Relaxed structures from a DFT study of an ordered monolayer of the carboxylic acid C19H38O2 (R-COOH → RCOO* + ½ H2, R = octadecyl) on bare Ta(110)

They can include metastable forms, forms that only their symmetry keeps from distorting, and reference structures, such as a clean host or a free molecule. Many lattices were held, and may come from another functional. Learned potentials proposed many of the starting structures, and made any amorphous part.

A slab (38 C, 74 H, 4 O and 20 Ta atoms), relaxed in rev-vdW-DF2 with the first 10 atoms held:
136
Lattice="-6.6556 2.6893 0 -0.9508 -5.3786 0 0 0 54" pbc="T T F"
Ta -2.852 -4.034 1
Ta -6.656 -1.345 1
Ta -3.803 -1.345 1
Ta -0.951 -1.345 1
Ta -4.754 1.345 1
Ta -4.754 -2.689 3.329
Ta -1.902 -2.689 3.329
Ta -5.705 0 3.329
Ta -2.852 0 3.329
Ta 0 0 3.329
Ta -2.89 -4.052 5.62
Ta -6.682 -1.353 5.637
Ta -3.815 -1.34 5.673
Ta -0.937 -1.322 5.66
Ta -4.764 1.354 5.661
Ta -1.99 -2.699 7.933
Ta -5.737 -0.042 7.938
Ta -4.787 -2.771 7.98
Ta -2.865 0.029 7.992
Ta -0.047 0.006 8.013
O -5.329 1.754 9.34
O -1.396 -1.006 9.37
O -7.161 -0.557 9.411
O -4.252 -0.268 9.562
C -4.099 1.127 9.79
C -1.507 -2.345 10.002
H -5.1 -1.784 11.331
C -3.839 1.435 11.255
H -3.702 -3.874 11.412
C -1.299 -2.342 11.493
H -6.561 -2.74 11.617
H -6.856 0.384 11.659
C -5.476 -2.699 11.825
H -1.602 -0.247 11.802
H -4.191 0.555 11.826
H -1.628 -3.323 11.884
H -3.039 -1.219 12.126
C -1.944 -1.194 12.254
C -5.239 -2.644 13.334
H -4.15 -2.64 13.535
H -5.517 -0.512 13.616
C -1.575 -1.206 13.739
H -0.472 -1.218 13.839
H -4.665 1.797 13.789
H -6.972 -1.475 13.911
H -2.722 -4.453 14.054
C -5.875 -1.463 14.059
H -1.928 -2.147 14.206
H -3.236 0.01 14.417
C -2.134 -0.014 14.517
C -5.55 -1.489 15.552
H -4.45 -1.529 15.679
H -5.728 0.637 15.901
H -5.931 -2.433 15.99
C -1.754 -0.024 15.998
H -0.652 -0.057 16.092
H -2.875 -3.269 16.326
H -0.543 -2.964 16.264
C -6.096 -0.309 16.348
H -2.122 -0.961 16.463
H -3.393 1.205 16.709
C -3.24 -4.208 16.789
C -5.691 -0.364 17.819
H -4.588 -0.431 17.89
H -5.797 1.764 18.185
H -1.728 -4.297 18.332
C -2.831 -4.239 18.263
H -6.074 -1.301 18.269
H -2.953 -2.106 18.611
H -0.621 -1.8 18.599
C -6.173 0.826 18.644
H -2.258 0.207 18.726
H -4.425 -2.985 19.032
C -3.32 -3.041 19.078
H -4.618 0.676 20.138
C -5.721 0.761 20.101
C -2.867 -3.09 20.538
H -6.729 -2.489 20.47
H -1.763 -3.168 20.574
H -6.106 -0.17 20.563
H -2.939 -0.957 20.898
H -0.61 -0.646 20.911
C -6.162 1.96 20.936
H -3.248 -4.019 21.008
C -3.312 -1.887 21.37
H -4.416 -1.81 21.352
H -4.585 1.781 22.404
C -5.687 1.887 22.385
H -1.724 -2.049 22.832
C -2.827 -1.948 22.819
H -6.653 -1.361 22.752
H -6.081 0.964 22.855
H -1.491 -4.871 23.221
C -7.044 -2.284 23.226
H -2.844 0.185 23.178
H -3.217 -2.869 23.298
C -3.229 -0.736 23.66
H -4.331 -0.634 23.663
H -5.441 -2.481 24.665
C -6.542 -2.364 24.666
H -6.53 -0.234 25.041
H -1.614 -0.916 25.091
C -2.716 -0.806 25.098
H -5.988 2.095 25.141
H -3.662 -4.053 25.471
H -1.369 -3.731 25.526
C -6.923 -1.155 25.516
H -3.104 -1.726 25.579
C -3.097 0.404 25.95
H -4.198 0.515 25.968
H -5.302 -1.349 26.936
C -6.405 -1.244 26.95
H -6.418 0.883 27.346
H -6.785 -2.173 27.419
H -1.467 0.23 27.364
C -2.57 0.32 27.383
H -3.541 -2.934 27.798
H -1.239 -2.639 27.839
C -6.792 -0.048 27.817
H -2.938 -0.615 27.85
C -3.919 -3.87 28.256
H -4.071 1.607 28.266
H -5.156 -0.226 29.214
C -6.257 -0.138 29.246
C -3.405 -3.971 29.693
H -2.302 -4.045 29.678
H -6.618 -1.074 29.712
H -6.317 2.001 29.662
H -3.502 -1.837 30.134
H -2.813 0.463 30.142
C -6.659 1.054 30.112
H -1.099 -1.572 30.216
C -3.833 -2.795 30.569
H -4.93 -2.751 30.664
H -6.229 0.987 31.124
H -3.409 -2.867 31.583

A slab (38 C, 74 H, 4 O and 20 Ta atoms), relaxed in rev-vdW-DF2 with the first 10 atoms held:
136
Lattice="6.6556 5.3786 0 -3.8032 2.6893 0 0 0 54" pbc="T T F"
Ta -1.902 1.345 1
Ta 0.951 1.345 1
Ta 0 4.034 1
Ta 2.852 4.034 1
Ta 1.902 6.723 1
Ta 0 0 3.329
Ta -0.951 2.689 3.329
Ta 1.902 2.689 3.329
Ta 0.951 5.379 3.329
Ta 3.803 5.379 3.329
Ta -1.906 1.358 5.636
Ta 2.863 4.061 5.585
Ta 1.884 6.725 5.587
Ta 0.948 1.33 5.68
Ta -0.003 4.015 5.698
Ta 1.945 2.813 7.812
Ta 2.798 8.01 7.932
Ta -0.964 2.605 8.022
Ta 0.952 5.479 8.039
Ta 3.776 5.344 8.056
O 0.65 2.643 9.473
O -2.49 3.075 9.529
C 0.276 1.303 9.791
O 3.663 5.056 10.129
O 0.338 5.55 10.084
C 3.645 3.889 10.676
H -1.361 1.491 11.148
C -0.286 1.254 11.208
H 2.391 7.158 11.448
H 1.807 3.817 11.611
H 0.185 2.092 11.761
C 2.867 3.742 11.94
C 6.563 5.346 12.014
H -0.968 4.275 12.125
H -2.818 2.48 12.178
H 3.042 4.641 12.555
C -0.726 5.158 12.745
H 0.339 5.062 13.025
H 4.763 5.559 13.196
C 5.85 5.456 13.369
H 1.147 2.52 13.717
H 2.089 6.027 13.833
H -0.498 1.021 13.861
C 2.216 2.502 14.004
C 2.301 6.987 14.339
H -1.509 3.076 14.462
H 2.396 3.457 14.536
H 3.374 6.96 14.608
C -1.335 4.043 14.973
H -0.269 4.045 15.274
H 4.188 4.342 15.345
C 5.26 4.38 15.616
H 0.525 1.375 15.921
H 5.412 5.368 16.092
C 1.588 1.447 16.216
H 1.66 4.979 16.155
C 1.761 5.971 16.639
H 1.706 2.452 16.667
H -1.985 2.07 16.816
H 2.82 6.046 16.954
C -1.902 3.078 17.269
H -0.847 3.18 17.589
H 3.607 3.206 17.562
C 0.858 6.019 17.875
H -0.065 0.34 18.171
H 4.721 4.338 18.332
C -2.816 3.162 18.488
H 1.159 3.96 18.477
H 1.044 1.492 18.918
C 1.202 4.968 18.934
H 4.151 6.499 19.129
H 2.251 5.106 19.26
C -2.474 2.139 19.567
H -0.766 4.847 19.832
H -1.429 2.29 19.9
C 0.28 5.007 20.155
H 2.204 7.415 20.439
H 4.107 3.334 20.598
H 0.626 2.966 20.791
C 3.248 7.576 20.772
H 0.418 0.528 21.204
C 0.641 3.982 21.233
H 3.59 5.541 21.418
H 1.684 4.149 21.566
C 3.601 6.56 21.855
H -1.334 3.843 22.113
H 4.641 6.73 22.194
C -0.292 4.019 22.445
H 1.62 6.433 22.717
H -0.286 5.038 22.88
H 0.059 1.985 23.107
C 2.66 6.606 23.055
C 0.069 3.007 23.535
H 2.668 7.627 23.487
H 3.009 4.575 23.71
H 1.109 3.181 23.871
C 3.018 5.596 24.142
H -1.91 2.883 24.407
H 4.06 5.769 24.477
C -0.87 3.058 24.742
H 1.04 5.478 25.012
H -0.863 4.083 25.167
C 2.082 5.646 25.346
H -0.536 1.03 25.427
C -0.518 2.057 25.844
H 2.097 6.667 25.777
H 2.415 3.613 26.009
H 0.524 2.226 26.179
C 2.441 4.637 26.434
H -2.5 1.972 26.711
H 3.487 4.801 26.756
C -1.457 2.132 27.049
H 0.472 4.547 27.331
H -1.432 3.159 27.465
C 1.52 4.707 27.65
H 5.491 5.482 27.749
H 1.552 5.732 28.069
C -1.127 1.133 28.158
H 1.804 2.676 28.34
H -0.083 1.283 28.494
C 1.88 3.704 28.745
H 2.942 3.837 29.029
H 3.545 6.473 29.013
C 4.586 6.613 29.358
H -0.057 3.709 29.704
H -2.025 2.263 29.766
C 1.004 3.826 29.992
H 4.851 4.575 30.091
H 1.096 4.85 30.399
C 4.901 5.61 30.468
H 1.264 1.779 30.7
H 5.915 5.766 30.871
C 1.362 2.811 31.077
H 4.189 5.696 31.304
H 2.404 2.941 31.414
H 0.707 2.909 31.957

A slab (19 C, 37 H, 2 O and 12 Ta atoms), relaxed in rev-vdW-DF2 with the first 6 atoms held:
70
Lattice="4.754 2.6893 0 -3.8032 2.6893 0 0 0 54" pbc="T T F"
Ta -1.902 1.345 1
Ta 0.951 1.345 1
Ta 0 4.034 1
Ta 0 0 3.329
Ta -0.951 2.689 3.329
Ta 1.902 2.689 3.329
Ta 0.941 1.369 5.609
Ta -1.915 1.357 5.673
Ta -0.007 4.045 5.665
Ta 0.025 0.083 7.893
Ta 1.861 2.675 7.954
Ta -0.891 2.751 8.006
O -0.526 4.463 9.38
O 1.746 4.184 9.45
C 0.512 3.524 9.757
H -0.79 1.387 11.04
C 0.494 3.125 11.209
H 1.434 2.565 11.369
H -1.631 2.844 11.588
C -0.684 2.28 11.688
H 0.572 4.052 11.815
C -0.472 1.847 13.142
H 3.012 2.784 13.089
H 0.482 1.288 13.211
C 3.16 3.679 13.724
H 2.205 4.238 13.687
H -0.335 2.747 13.775
H 2.168 1.484 15.133
H 4.395 2.678 15.192
C 3.439 3.238 15.162
H 1.376 2.937 15.749
H -1.156 1.444 15.795
C 2.332 2.377 15.77
C 2.629 1.93 17.201
H -2.442 2.862 17.176
H -0.217 4.061 17.22
C 1.527 1.064 17.813
H 0.57 1.623 17.799
H 2.791 2.823 17.837
C -1.972 3.304 19.243
H 1.513 4.238 19.224
H -1.016 2.744 19.256
H -0.226 0.312 19.847
H 1.999 1.506 19.879
C -3.073 2.441 19.86
H -1.81 1.432 21.302
C -2.766 1.993 21.289
H 0.716 2.929 21.275
H -2.596 2.886 21.924
C 0.887 3.822 21.909
H -0.069 4.383 21.898
H -0.066 1.614 23.327
C 1.196 3.376 23.338
H 2.153 2.818 23.351
H -0.861 3.067 23.941
C 0.098 2.511 23.958
H 1.362 4.269 23.973
H 1.362 1.516 25.407
C 0.405 2.075 25.391
H 3.899 3.002 25.397
C -0.694 1.217 26.017
H -1.653 1.771 25.99
H 0.573 2.973 26.017
C -0.394 0.795 27.457
H -3.24 2.93 27.48
H -0.719 4.402 27.481
H -0.234 1.699 28.074
C 3.252 2.629 28.071
H 2.296 3.179 28.099
H 3.494 2.326 29.101

A slab (19 C, 37 H, 2 O and 12 Ta atoms), relaxed in rev-vdW-DF2 with the first 6 atoms held:
70
Lattice="4.754 2.6893 0 -3.8032 2.6893 0 0 0 54" pbc="T T F"
Ta -1.902 1.345 1
Ta 0.951 1.345 1
Ta 0 4.034 1
Ta 0 0 3.329
Ta -0.951 2.689 3.329
Ta 1.902 2.689 3.329
Ta 0.018 4.012 5.616
Ta -1.882 1.336 5.67
Ta 0.958 1.328 5.663
Ta 0.923 5.317 7.93
Ta 1.85 2.638 7.963
Ta -0.896 2.699 7.962
O 1.468 0.86 9.3
O -0.737 1.294 9.57
C 0.527 1.894 9.737
H 0.011 4.307 10.913
C 0.907 2.354 11.121
H 1.976 2.629 11.062
C 0.15 3.543 11.702
H 0.844 1.483 11.804
H -0.856 3.234 12.037
H 1.923 4.497 12.433
H -0.966 0.696 12.939
C 0.962 4.138 12.853
C 4.12 2.591 13.633
H 1.23 3.333 13.563
H 1.242 0.845 14.121
H 3.209 2.228 14.147
C 0.342 0.481 14.657
H -0.618 2.413 14.889
H -3.104 2.354 15.313
C -0.208 1.61 15.528
H 1.665 2.638 15.848
H -1.056 1.23 16.13
C 0.858 2.188 16.46
H -0.223 4.01 16.93
H 1.333 1.361 17.02
C 0.345 3.223 17.461
H 2.067 4.522 17.602
H -0.373 2.736 18.149
C 1.471 3.87 18.269
H 2.163 3.08 18.615
H 3.999 2.677 19.183
H 1.488 0.915 19.459
C 1.004 4.674 19.483
C -2.63 2.792 20.143
H 0.554 3.984 20.223
H -1.738 2.147 20.272
H -0.136 1.294 21.395
H 2.098 2.424 21.434
C 0.791 0.697 21.498
C 1.889 1.57 22.108
H -3.262 2.565 22.198
H -0.972 3.678 22.156
C 1.551 2.091 23.506
H 0.609 2.672 23.466
H 2.844 3.828 23.456
H 3.604 2.382 24.123
C 2.657 2.956 24.113
H 1.345 1.233 24.174
H -1.131 2.504 25.439
C 2.354 3.445 25.53
H 1.397 4.005 25.533
H -0.342 1.074 26.102
C -1.293 1.639 26.109
H 2.195 2.573 26.196
C -1.588 2.131 27.525
H -2.509 2.736 27.553
H -0.767 2.753 27.917
H -1.727 1.284 28.217

A slab (19 C, 37 H, 2 O and 12 Ta atoms), relaxed in rev-vdW-DF2 with the first 6 atoms held:
70
Lattice="4.754 2.6893 0 -3.8032 2.6893 0 0 0 54" pbc="T T F"
Ta -1.902 1.345 1
Ta 0.951 1.345 1
Ta 0 4.034 1
Ta 0 0 3.329
Ta -0.951 2.689 3.329
Ta 1.902 2.689 3.329
Ta -1.877 1.347 5.611
Ta 0.963 1.344 5.666
Ta 0.018 4.027 5.673
Ta 1.969 2.747 7.892
Ta 0.036 0.082 8.006
Ta -0.952 2.656 7.955
O 1.522 0.989 9.389
O 0.514 3.048 9.452
C 0.296 1.665 9.758
H 3.455 2.42 11.044
C -0.084 1.518 11.209
H -0.926 2.218 11.363
H 1.307 4.798 11.586
C 4.264 2.816 11.689
H 0.761 1.901 11.819
C 3.794 2.875 13.144
H -1.246 3.786 13.11
H 2.95 3.591 13.217
H 0.4 3.506 13.688
C -0.443 4.224 13.734
H -0.153 0.614 13.771
C 2.872 1.657 15.178
H 2.027 2.375 15.217
H -2.165 2.566 15.174
H 3.673 2.105 15.799
H -0.524 2.304 15.772
C -1.37 3.02 15.798
C -1.873 3.163 17.234
H 1.645 4.074 17.235
H 1.086 1.191 17.256
H -1.472 1.125 17.846
C -2.317 1.842 17.862
H -1.078 3.617 17.858
H -3.675 2.708 19.309
H 0.694 2.899 19.292
C 1.925 4.681 19.294
H -2.039 2.45 19.921
H 2.327 2.646 19.915
C 1.479 3.36 19.923
H -0.278 1.731 21.348
C 0.957 3.511 21.351
H 0.111 4.227 21.36
H 1.355 1.475 21.971
C 0.509 2.191 21.979
H 1.743 3.97 21.983
C -0.012 2.343 23.408
H -0.858 3.059 23.416
H 3.505 3.254 23.412
H 0.386 0.308 24.029
C -0.459 1.025 24.039
H 0.775 2.804 24.037
C -0.974 1.181 25.47
H -1.822 1.895 25.479
H 2.543 2.093 25.49
H -0.186 1.647 26.093
C 3.339 2.554 26.108
H 0.381 4.526 26.089
C 2.839 2.708 27.545
H 1.599 0.911 27.589
H 1.995 3.424 27.561
C 2.405 1.385 28.175
H 3.635 3.169 28.159
H -0.559 3.359 28.213
H 2.037 1.525 29.203

A slab (38 C, 74 H, 4 O and 28 Ta atoms), relaxed in rev-vdW-DF2 with the first 14 atoms held:
144
Lattice="-9.5081 2.6893 0 -0.9508 -5.3786 0 0 0 54" pbc="T T F"
Ta -2.852 -4.034 1
Ta -9.508 -1.345 1
Ta -6.656 -1.345 1
Ta -3.803 -1.345 1
Ta -0.951 -1.345 1
Ta -7.606 1.345 1
Ta -4.754 1.345 1
Ta -7.606 -2.689 3.329
Ta -4.754 -2.689 3.329
Ta -1.902 -2.689 3.329
Ta -8.557 0 3.329
Ta -5.705 0 3.329
Ta -2.852 0 3.329
Ta 0 0 3.329
Ta -2.859 -4.035 5.626
Ta -6.627 -1.342 5.632
Ta -0.962 -1.35 5.625
Ta -4.733 1.338 5.649
Ta -9.522 -1.35 5.668
Ta -3.793 -1.337 5.685
Ta -7.598 1.351 5.675
Ta -1.947 -2.686 7.79
Ta -7.494 -2.669 7.926
Ta -5.632 -0.054 7.863
Ta -0.036 -0.017 7.966
Ta -8.578 0.05 7.957
Ta -2.839 0.035 8.143
Ta -4.698 -2.691 8.167
O -6.909 0.955 9.247
O -9.059 -2.496 9.477
C -8.207 1.476 9.721
O -4.407 -2.232 10.212
O -3.081 -0.408 10.179
C -3.677 -1.357 10.806
H -7.466 -0.753 10.914
C -8.372 1.199 11.202
H -9.368 1.57 11.505
H -9.1 -0.83 11.567
C -8.155 -0.261 11.626
H -7.621 1.838 11.706
H -2.037 -3.116 11.818
C -3.424 -1.5 12.276
H -3.571 -3.651 12.507
C -2.794 -2.87 12.589
H -6.659 -2.307 12.629
H -2.752 -0.684 12.586
H -4.374 -1.391 12.829
C -7.536 -0.373 13.023
H -6.595 0.211 13.034
C -7.233 -1.813 13.44
H -8.179 -2.381 13.529
H -1.076 -4.737 13.575
H -8.197 0.104 13.775
C -2.137 -2.892 13.968
H -1.269 -2.204 13.966
H -5.541 -3.837 14.266
C -1.684 -4.289 14.387
H -1.623 0.438 14.496
H -2.841 -2.492 14.724
H -5.524 -1.335 14.687
C -6.453 -1.935 14.751
C -6.099 -3.38 15.109
H -6.08 1.408 15.208
H -8.561 1.818 15.327
H -7.04 -1.485 15.575
H -9.461 -1.033 15.558
C -0.882 -4.31 15.688
H -3.509 -0.086 15.907
C -9.095 2.342 16.145
H -4.33 -2.952 16.283
H -0.524 -0.917 16.305
C -5.276 -3.517 16.39
H -1.457 -3.795 16.484
C -4.011 0.411 16.762
H -4.959 -0.139 16.919
H -7.449 0.313 17.018
H -5.818 -3.036 17.228
H -8.247 -2.551 17.249
C -8.245 2.282 17.413
H -2.387 -1.705 17.558
H -3.125 -4.577 17.839
C -7.942 0.85 17.852
H -8.894 0.313 18.035
C -3.134 0.277 18.008
H -9.715 -2.56 18.232
C -2.856 -1.173 18.409
H -3.815 -1.692 18.599
H -6.308 -1.226 18.679
H -3.619 0.802 18.854
H -6.104 1.284 18.913
C -7.061 0.758 19.097
H -1.226 -3.292 19.217
H -0.994 -0.788 19.445
C -6.776 -0.682 19.524
C -1.957 -1.298 19.64
H -7.733 -1.202 19.723
H -7.547 1.299 19.933
C -1.689 -2.744 20.062
H -2.651 -3.254 20.261
H -5.136 -2.778 20.334
H -2.42 -0.752 20.486
H -4.915 -0.272 20.552
C -5.874 -0.787 20.752
H -9.566 -2.166 20.893
H -9.332 0.342 21.089
C -5.6 -2.229 21.178
C -0.787 -2.855 21.292
H -6.56 -2.743 21.378
H -6.339 -0.239 21.595
C -10.025 -1.606 21.732
H -1.478 -4.803 21.944
H -3.927 -4.32 22.007
H -1.248 -2.298 22.132
H -3.739 -1.823 22.209
C -4.699 -2.338 22.407
H -7.406 1.689 22.587
H -8.16 -1.183 22.744
C -4.424 -3.779 22.837
C -9.117 -1.696 22.96
H -4.434 1.076 23.004
H -5.165 -1.79 23.25
C -8.831 -3.127 23.417
H -8.834 1.732 23.626
H -1.841 -0.482 23.692
H -9.579 -1.133 23.794
H -2.608 -3.346 23.928
C -3.563 -3.879 24.095
H -6.18 0.185 24.281
H -6.986 -2.659 24.441
C -2.323 0.062 24.529
C -7.929 -3.197 24.652
H -3.277 -0.465 24.722
H -4.067 -3.342 24.924
C -6.668 0.752 25.093
H -0.646 -2.029 25.375
H -7.587 0.209 25.367
H -8.411 -2.649 25.483
H -1.431 -4.88 25.571
C -1.431 -0.031 25.768
H -5.993 0.733 25.964
C -1.142 -1.472 26.188
H -2.072 -2.008 26.434
H -1.912 0.51 26.603
H -0.485 -1.515 27.071

A slab (38 C, 74 H, 4 O and 28 Ta atoms), relaxed in rev-vdW-DF2 with the first 14 atoms held:
144
Lattice="0 8.0679 0 -6.6556 2.6893 0 0 0 54" pbc="T T F"
Ta -1.902 1.345 1
Ta -5.705 4.034 1
Ta -2.852 4.034 1
Ta 0 4.034 1
Ta -3.803 6.723 1
Ta -0.951 6.723 1
Ta -4.754 9.412 1
Ta 0 0 3.329
Ta -3.803 2.689 3.329
Ta -0.951 2.689 3.329
Ta -4.754 5.379 3.329
Ta -1.902 5.379 3.329
Ta -5.705 8.068 3.329
Ta -2.852 8.068 3.329
Ta -2.831 4.042 5.642
Ta -0.007 4.041 5.626
Ta -3.807 6.723 5.637
Ta -1.887 1.336 5.679
Ta -5.709 4.027 5.671
Ta -0.958 6.722 5.654
Ta -4.754 9.423 5.653
Ta -4.757 5.437 7.826
Ta -3.747 2.734 7.911
Ta -2.824 7.99 7.908
Ta -5.733 8.082 7.94
Ta -0.92 2.726 8.036
Ta -0.034 8.034 7.981
Ta -1.909 5.383 8.146
O -4.059 9.058 9.255
O -5.287 2.884 9.535
C -5.373 9.543 9.718
O -1.309 2.867 10.074
O -2.072 4.964 10.244
C -1.872 3.801 10.753
H -5.786 7.028 10.813
C -5.644 9.167 11.162
H -4.194 7.571 11.341
H -0.062 6.663 11.354
C -5.276 7.724 11.513
H -2.401 1.317 11.682
H -5.072 9.866 11.807
H -3.509 3.549 12.05
C -2.408 3.426 12.107
H -0.924 1.897 12.429
C -2.023 1.992 12.472
H -5.492 5.227 12.528
H -2.071 4.162 12.86
C -5.623 7.344 12.952
H -0.06 4.734 13.107
C -5.148 5.934 13.31
H -4.042 5.908 13.267
H -2.341 7.485 13.268
H -5.171 8.072 13.654
C -2.513 1.499 13.826
H -3.618 1.521 13.866
H -0.901 8.148 14.043
C -2.008 8.148 14.092
H -5.366 3.343 14.227
H -2.169 2.173 14.634
H -0.069 2.741 14.706
C -5.619 5.443 14.679
H -2.144 5.492 14.879
C -5.083 4.054 15.03
H -3.976 4.08 15.027
C -2.452 7.563 15.428
H -5.31 6.164 15.462
H -3.556 7.509 15.462
C -1.863 6.18 15.701
H -0.757 6.24 15.676
H -5.241 9.494 15.909
H -2.162 8.25 16.247
H -0.02 0.767 16.373
C -5.57 3.514 16.375
H -1.952 3.515 16.522
C -4.985 2.142 16.716
H -3.88 2.207 16.715
H -3.417 5.507 17.045
C -2.313 5.588 17.034
H -5.31 4.233 17.177
C -1.7 4.223 17.337
H -0.595 4.304 17.331
H -5.092 7.569 17.566
H -2.06 6.292 17.851
H -6.56 9.567 18.058
C -5.456 9.646 18.056
H -1.798 1.569 18.179
C -4.846 8.281 18.38
H -3.742 8.362 18.378
H -3.267 3.563 18.674
C -2.163 3.644 18.672
H -5.206 2.292 18.866
C -1.553 2.281 18.993
H -0.449 2.361 18.997
H -4.94 5.625 19.212
H -1.917 4.356 19.485
H -6.413 7.615 19.717
C -5.309 7.699 19.715
H -1.671 7.7 19.834
C -4.695 6.334 20.028
H -3.592 6.417 20.028
H -3.131 1.634 20.324
C -2.027 1.708 20.327
H -5.063 8.408 20.531
C -1.425 8.41 20.649
H -0.321 0.418 20.654
H -4.794 3.672 20.875
H -1.78 2.419 21.14
H -6.265 5.669 21.361
C -5.161 5.751 21.362
H -1.532 5.759 21.498
C -4.55 4.387 21.686
H -3.446 4.468 21.688
H -3.004 7.753 21.975
C -1.901 7.836 21.982
H -4.917 6.461 22.177
C -1.287 6.476 22.307
H -0.183 6.563 22.302
H -4.63 9.805 22.581
H -1.661 8.55 22.794
H -6.127 3.728 23.011
C -5.024 3.821 23.024
H -1.36 3.821 23.194
C -4.406 2.47 23.382
H -3.303 2.561 23.401
C -1.74 5.903 23.649
H -2.842 5.796 23.654
H -4.797 4.549 23.828
H -6.648 7.351 23.927
C -1.093 4.558 23.977
H -4.435 7.893 24.3
H -1.507 6.627 24.453
H -5.994 9.881 24.689
C -4.894 9.986 24.722
H -1.053 1.914 24.903
C -4.257 8.645 25.087
H -3.165 8.743 25.204
C -1.484 4.007 25.348
H -2.583 3.893 25.396
H -4.686 2.657 25.518
C -0.808 2.673 25.665
H -6.366 5.47 25.679
H -4.661 8.245 26.031
H -1.221 4.75 26.124
H -1.12 2.279 26.644

A slab (38 C, 74 H, 4 O and 28 Ta atoms), relaxed in rev-vdW-DF2 with the first 14 atoms held:
144
Lattice="0 8.0679 0 -6.6556 2.6893 0 0 0 54" pbc="T T F"
Ta -1.902 1.345 1
Ta -5.705 4.034 1
Ta -2.852 4.034 1
Ta 0 4.034 1
Ta -3.803 6.723 1
Ta -0.951 6.723 1
Ta -4.754 9.412 1
Ta 0 0 3.329
Ta -3.803 2.689 3.329
Ta -0.951 2.689 3.329
Ta -4.754 5.379 3.329
Ta -1.902 5.379 3.329
Ta -5.705 8.068 3.329
Ta -2.852 8.068 3.329
Ta -0.002 4.038 5.614
Ta -3.804 6.716 5.638
Ta -0.96 6.728 5.645
Ta -1.887 1.337 5.673
Ta -5.708 4.02 5.675
Ta -2.836 4.036 5.677
Ta -4.762 9.422 5.659
Ta -4.773 5.42 7.83
Ta -0.934 2.719 7.902
Ta -2.836 8.004 7.905
Ta -5.736 8.079 7.928
Ta -3.796 2.696 7.978
Ta -0.024 8.033 8.002
Ta -1.909 5.458 8.073
O -4.144 8.96 9.288
O -5.352 2.817 9.63
O -2.158 2.872 9.67
C -5.45 9.477 9.749
O -2.211 5.043 10.21
C -2.333 3.825 10.55
H -5.925 6.92 10.764
C -5.78 9.046 11.166
H -0.204 6.535 11.319
H -4.338 7.444 11.326
H -2.516 1.283 11.443
C -5.422 7.596 11.487
C -2.702 3.376 11.93
H -5.238 9.722 11.86
H -3.811 3.385 11.971
C -2.169 1.97 12.234
H -1.065 1.978 12.159
H -5.556 5.077 12.477
H -2.362 4.132 12.658
C -5.787 7.182 12.912
H -0.23 4.51 13.04
H -2.325 7.42 13.016
H -4.136 5.829 13.209
C -5.242 5.797 13.259
C -2.587 1.421 13.593
H -5.391 7.924 13.634
H -3.691 9.451 13.655
C -2.014 8.092 13.841
H -0.908 8.137 13.791
H -5.363 3.191 14.157
H -2.264 2.103 14.404
C -5.676 5.277 14.629
H -2.098 5.424 14.65
H -0.124 2.535 14.671
H -3.982 3.968 14.937
C -5.087 3.906 14.958
H -3.543 7.417 15.214
C -2.44 7.494 15.18
H -5.381 6.003 15.413
H -0.721 6.202 15.437
C -1.826 6.125 15.464
H -5.186 9.335 15.813
H -2.166 8.191 15.997
H -6.64 3.27 16.327
C -5.535 3.345 16.307
H -1.9 3.465 16.305
H -3.822 2.057 16.605
C -4.926 10.047 16.622
H -3.369 5.453 16.824
C -2.265 5.539 16.805
H -5.269 4.06 17.111
C -1.644 4.179 17.114
H -0.54 4.264 17.099
H -5.003 7.397 17.462
H -2.01 6.25 17.615
H -1.727 1.528 17.962
H -6.476 9.383 17.98
C -5.372 9.469 17.964
C -4.75 8.108 18.273
H -3.647 8.195 18.259
H -3.197 3.517 18.469
C -2.093 3.602 18.456
H -5.116 2.114 18.774
C -1.475 2.242 18.772
H -0.371 2.327 18.762
H -4.826 5.452 19.113
H -1.841 4.317 19.264
H -6.3 7.437 19.627
C -5.197 7.525 19.613
H -1.563 7.661 19.62
C -4.575 6.164 19.924
H -3.471 6.252 19.912
H -3.032 1.584 20.123
C -1.928 1.668 20.112
H -0.208 0.392 20.423
H -4.944 8.237 20.425
C -1.312 8.375 20.43
H -4.654 3.507 20.787
H -1.677 2.383 20.921
H -6.129 5.498 21.274
C -5.025 5.587 21.264
H -1.404 5.724 21.289
C -4.404 4.229 21.59
H -3.301 4.316 21.58
H -2.872 7.716 21.777
C -1.769 7.802 21.77
H -4.778 6.304 22.072
C -1.149 6.444 22.093
H -0.045 6.532 22.075
H -4.478 9.652 22.49
H -1.522 8.519 22.578
H -5.962 3.58 22.941
C -4.859 3.669 22.937
H -1.237 3.79 22.993
C -4.24 2.317 23.287
H -3.136 2.405 23.29
C -1.589 5.878 23.442
H -2.691 5.78 23.46
H -4.616 4.398 23.735
H -6.506 7.308 23.704
C -0.952 4.529 23.768
H -1.34 6.603 24.24
H -4.29 7.737 24.202
H -5.812 9.743 24.621
C -4.71 9.835 24.634
H -0.959 1.887 24.704
C -4.082 8.486 24.984
C -1.333 3.991 25.147
H -2.986 8.57 25.073
H -2.433 3.902 25.212
H -4.478 2.502 25.428
C -0.684 2.643 25.459
H -6.24 5.413 25.455
H -1.041 4.731 25.916
H -4.468 8.091 25.938
H -0.99 2.26 26.445

A slab (28 Ta atoms), relaxed in rev-vdW-DF2 with the first 14 atoms held:
28
Lattice="0 8.0679 0 -6.6556 2.6893 0 0 0 54" pbc="T T F"
Ta -1.902 1.345 1
Ta -5.705 4.034 1
Ta -2.852 4.034 1
Ta 0 4.034 1
Ta -3.803 6.723 1
Ta -0.951 6.723 1
Ta -4.754 9.412 1
Ta 0 0 3.329
Ta -3.803 2.689 3.329
Ta -0.951 2.689 3.329
Ta -4.754 5.379 3.329
Ta -1.902 5.379 3.329
Ta -5.705 8.068 3.329
Ta -2.852 8.068 3.329
Ta -1.901 1.344 5.657
Ta -5.704 4.034 5.657
Ta -2.852 4.034 5.657
Ta 0 4.034 5.657
Ta -3.802 6.723 5.657
Ta -0.95 6.723 5.657
Ta -4.754 9.412 5.657
Ta -6.654 2.689 7.907
Ta -3.803 2.689 7.907
Ta -0.951 2.69 7.907
Ta -4.752 5.378 7.907
Ta -1.901 5.379 7.908
Ta -5.707 8.068 7.907
Ta -2.85 8.067 7.907
